Relaxed structures: In0.8125Ga0.1875As/In0.3125Al0.5625Ga0.125P0.625Sb0.375 on GaAs0.125Sb0.875(001)

Each layer is strained to the substrate's lattice, and an alloy is one quasirandom cell.

Bulk In0.3125Al0.5625Ga0.125P0.625Sb0.375, strained in its (001) plane (9 Al, 2 Ga, 5 In, 10 P and 6 Sb atoms), relaxed in r2SCAN+rVV10:
32
Lattice="8.5588 0 0 0 8.5588 0 0 0 11.2066" pbc="T T T"
In 8.539 0.128 0.64
Al 4.314 0.175 0.651
Al 4.464 4.147 0.833
Al 8.361 4.142 0.808
Sb 2.234 0.028 2.25
Sb 2.125 4.246 2.201
Sb 6.333 0.026 2.297
P 6.421 4.216 2.257
Al 6.396 6.252 3.609
Al 6.402 2.276 3.682
Al 2.164 6.408 3.749
Ga 2.167 2.144 3.782
P 8.507 2.077 4.89
P 8.513 6.474 4.852
P 4.343 2.186 4.992
P 4.326 6.361 4.956
Al 4.443 0.003 6.128
Ga 8.388 0.001 6.131
Al 4.302 4.266 6.252
In 8.544 4.273 6.26
Sb 2.128 0.037 7.485
P 2.26 4.218 7.497
P 6.407 8.512 7.523
P 6.3 4.343 7.573
Al 6.372 6.422 8.769
In 6.389 2.162 9.006
In 2.185 6.257 8.968
In 2.17 2.291 9.167
Sb 8.41 6.283 10.429
P 8.503 2.301 10.5
P 4.337 2.208 10.608
Sb 4.43 6.402 10.559

A superlattice of the two layers (15 Al, 24 As, 8 Ga, 25 In, 15 P and 9 Sb atoms), relaxed in r2SCAN:
96
Lattice="8.5588 0 0 0 8.5588 0 0 0 34.6742" pbc="T T T"
Ga 4.303 4.308 0.73
In 8.545 4.312 0.735
In 4.333 8.524 0.657
In 8.499 8.522 0.688
As 2.245 4.294 2.104
As 2.155 8.545 2.136
As 6.324 4.384 2.197
As 6.394 8.446 2.293
In 2.185 2.157 3.636
In 6.383 2.17 3.664
In 2.177 6.402 3.665
Ga 6.378 6.38 3.689
As 0.011 2.137 5.12
As 8.464 6.409 5.054
As 4.277 2.229 5.242
As 4.369 6.327 5.176
Ga 4.297 4.289 6.63
In 8.545 4.289 6.62
In 4.297 8.543 6.646
In 8.539 8.538 6.633
As 2.239 4.288 8.041
As 6.321 4.275 8.073
As 6.411 0.004 8.19
As 2.146 8.554 8.157
In 2.178 6.384 9.641
In 2.179 2.179 9.656
In 6.381 2.174 9.673
In 6.378 6.385 9.659
As 0.005 6.408 11.123
As 8.555 2.147 11.16
As 4.27 6.337 11.244
As 4.284 2.224 11.278
Ga 4.289 4.3 12.653
In 8.536 4.297 12.674
In 4.27 8.541 12.728
In 8.553 8.536 12.682
As 2.246 4.28 14.047
As 6.3 4.37 14.119
As 2.121 0.004 14.253
As 6.422 8.453 14.255
In 6.38 2.175 15.614
Ga 6.378 6.366 15.617
In 2.172 2.226 15.685
In 2.167 6.337 15.675
As 8.426 6.261 17.037
As 8.522 2.29 17.135
As 4.4 6.374 17.15
As 4.31 2.182 17.248
Al 4.321 8.54 18.419
In 8.524 8.532 18.421
Al 4.438 4.299 18.603
Al 8.381 4.299 18.577
Sb 2.124 4.313 20
P 6.417 4.291 20.013
Sb 2.234 8.525 20.025
Sb 6.326 8.552 20.082
Al 6.399 2.301 21.408
Al 6.395 6.262 21.442
Ga 2.169 2.143 21.503
Al 2.165 6.416 21.607
P 8.504 2.084 22.642
P 4.345 2.196 22.748
P 8.51 6.474 22.686
P 4.33 6.365 22.793
Al 4.446 0.023 23.929
Ga 8.386 0.018 23.927
Al 4.303 4.258 24.065
In 8.546 4.257 24.069
Sb 2.129 0.046 25.29
P 2.262 4.213 25.325
P 6.407 8.524 25.327
P 6.302 4.333 25.396
Al 6.375 6.43 26.58
In 6.393 2.151 26.837
In 2.186 6.266 26.79
In 2.172 2.279 26.998
P 8.502 2.28 28.337
Sb 8.406 6.298 28.258
P 4.343 2.193 28.441
Sb 4.438 6.415 28.385
In 8.541 0.126 29.728
Al 4.317 0.177 29.724
Al 8.354 4.137 29.825
Al 4.479 4.142 29.852
Sb 2.13 4.24 31.181
Sb 2.244 0.039 31.349
P 6.425 4.204 31.293
Sb 6.328 0.035 31.395
Al 6.402 6.227 32.66
Ga 2.168 2.206 32.842
Al 6.41 2.3 32.781
Al 2.166 6.354 32.768
P 8.536 6.384 33.877
P 8.53 2.168 33.991
P 4.311 6.261 33.971
P 4.325 2.286 34.076
